Relaxed structures from a DFT study of an adlayer of NO on Al/Rh-terminated RhAl(110)

They can include metastable forms and reference structures, such as a clean host or a free molecule. Learned potentials proposed many of the starting structures, and made any amorphous part.

A slab (Al32N16O16Rh32), relaxed in rev-vdW-DF2 with the first 32 atoms held:
96
Lattice="10.3569 0 0 -3.4523 9.7646 0 0 0 22.5" pbc="T T F"
Rh 0.863 1.221 6
Al 3.452 1.221 6
Rh 6.042 1.221 6
Al 8.631 1.221 6
Al 0 3.662 6
Rh 2.589 3.662 6
Al 5.178 3.662 6
Rh 7.768 3.662 6
Rh -0.863 6.103 6
Al 1.726 6.103 6
Rh 4.315 6.103 6
Al 6.905 6.103 6
Al -1.726 8.544 6
Rh 0.863 8.544 6
Al 3.452 8.544 6
Rh 6.042 8.544 6
Al 0 0 8.114
Rh 2.589 0 8.114
Al 5.178 0 8.114
Rh 7.768 0 8.114
Rh -0.863 2.441 8.114
Al 1.726 2.441 8.114
Rh 4.315 2.441 8.114
Al 6.905 2.441 8.114
Al -1.726 4.882 8.114
Rh 0.863 4.882 8.114
Al 3.452 4.882 8.114
Rh 6.042 4.882 8.114
Rh -2.589 7.324 8.114
Al 0 7.324 8.114
Rh 2.589 7.324 8.114
Al 5.179 7.324 8.114
Rh 0.863 1.221 10.216
Al 3.445 1.238 10.225
Rh 6.042 1.221 10.236
Al 8.638 1.202 10.225
Rh 7.779 3.644 10.246
Al 0 3.662 10.226
Rh 2.578 3.679 10.245
Al 5.178 3.661 10.207
Rh -0.863 6.103 10.215
Al 1.719 6.12 10.225
Rh 4.315 6.103 10.236
Al 6.912 6.085 10.226
Al -1.726 8.544 10.226
Al 3.452 8.543 10.208
Rh 6.053 8.526 10.246
Rh 0.852 8.562 10.245
Al 5.146 0.029 12.32
Al 6.936 2.411 12.32
Al 1.716 2.515 12.328
Rh 4.326 2.478 12.35
Rh 6.027 4.841 12.349
Al 8.64 4.809 12.329
Al 3.419 4.912 12.319
Al 5.211 7.294 12.32
Al -0.01 7.398 12.329
Rh 4.302 9.725 12.349
Al 6.914 9.692 12.329
Rh 2.524 0.079 12.353
Rh -0.798 2.362 12.353
Rh 0.797 4.963 12.353
Rh -2.522 7.244 12.352
Rh 2.602 7.361 12.35
N 6.363 0.235 13.885
N 5.717 2.202 13.886
N 8.198 2.479 13.873
N 2.968 2.842 13.868
N 7.385 4.476 13.865
N 2.153 4.835 13.873
N 4.634 5.117 13.886
N 3.993 7.083 13.887
N 6.474 7.361 13.871
N 1.244 7.725 13.869
N 5.661 9.359 13.865
N 0.43 9.717 13.874
N 1.091 0.373 13.997
N 0.633 2.069 13.997
N -0.637 5.258 13.999
N -1.09 6.948 13.999
O 3.804 0.119 15.047
O 8.277 2.317 15.046
O 3.109 2.72 15.044
O 7.243 4.596 15.042
O 2.076 5.001 15.047
O 6.552 7.199 15.045
O 1.386 7.602 15.045
O 5.519 9.478 15.042
O 6.464 0.039 15.054
O 5.619 2.398 15.055
O 0.492 2.452 15.119
O -0.498 4.871 15.12
O 4.735 4.92 15.055
O -1.232 7.335 15.12
O 3.895 7.281 15.055
O -2.222 9.755 15.119

A slab (Al32N16O16Rh32), relaxed in rev-vdW-DF2 with the first 32 atoms held:
96
Lattice="10.3569 0 0 -3.4523 9.7646 0 0 0 22.5" pbc="T T F"
Rh 0.863 1.221 6
Al 3.452 1.221 6
Rh 6.042 1.221 6
Al 8.631 1.221 6
Al 0 3.662 6
Rh 2.589 3.662 6
Al 5.178 3.662 6
Rh 7.768 3.662 6
Rh -0.863 6.103 6
Al 1.726 6.103 6
Rh 4.315 6.103 6
Al 6.905 6.103 6
Al -1.726 8.544 6
Rh 0.863 8.544 6
Al 3.452 8.544 6
Rh 6.042 8.544 6
Al 0 0 8.114
Rh 2.589 0 8.114
Al 5.178 0 8.114
Rh 7.768 0 8.114
Rh -0.863 2.441 8.114
Al 1.726 2.441 8.114
Rh 4.315 2.441 8.114
Al 6.905 2.441 8.114
Al -1.726 4.882 8.114
Rh 0.863 4.882 8.114
Al 3.452 4.882 8.114
Rh 6.042 4.882 8.114
Rh -2.589 7.324 8.114
Al 0 7.324 8.114
Rh 2.589 7.324 8.114
Al 5.179 7.324 8.114
Al 8.643 1.24 10.178
Rh 6.001 1.251 10.221
Al 0.001 3.618 10.217
Al 5.168 3.705 10.158
Rh 7.77 3.669 10.239
Rh 4.275 6.134 10.221
Al 6.917 6.122 10.177
Al -1.725 8.5 10.217
Al 3.442 8.587 10.158
Rh 6.044 8.551 10.238
Rh 0.88 1.187 10.283
Al 3.434 1.207 10.283
Rh 2.576 3.65 10.274
Rh -0.846 6.069 10.283
Al 1.708 6.09 10.283
Rh 0.85 8.533 10.274
Rh 7.729 0.115 12.268
Al 5.083 0.22 12.338
Al 6.877 2.486 12.331
Rh 6.003 4.998 12.268
Al 3.357 5.102 12.338
Al 5.15 7.369 12.331
Al 1.808 2.297 12.361
Rh 9.381 2.388 12.385
Rh 4.434 2.76 12.374
Rh 0.774 4.636 12.415
Al 8.584 4.824 12.375
Al 0.082 7.179 12.361
Rh 7.654 7.27 12.385
Rh 2.708 7.642 12.374
Rh -0.953 9.519 12.415
Al 6.858 9.706 12.375
N 9.11 0.725 13.768
N 5.974 1.415 13.829
N 3.028 2.092 13.844
N 0.582 2.639 13.848
N 7.906 3.204 13.832
N 5.142 3.913 13.848
N 7.384 5.607 13.769
N 4.247 6.297 13.829
N 1.302 6.973 13.844
N -1.143 7.52 13.849
N 6.181 8.085 13.832
N 3.414 8.796 13.847
N 1.162 0.265 13.9
N 2.42 4.499 13.881
N -0.565 5.149 13.9
N 0.693 9.381 13.88
O 8.963 0.794 14.953
O 5.951 1.455 15.028
O 3.152 2.036 15.027
O 0.476 2.735 15.03
O 7.997 3.12 15.027
O 5.149 3.886 15.022
O 7.237 5.676 14.954
O 4.224 6.338 15.028
O 1.425 6.917 15.027
O -1.249 7.615 15.031
O 6.271 8.001 15.026
O 3.422 8.769 15.022
O 1.265 0.178 15.081
O 2.342 4.57 15.068
O -0.461 5.062 15.081
O 0.615 9.452 15.067
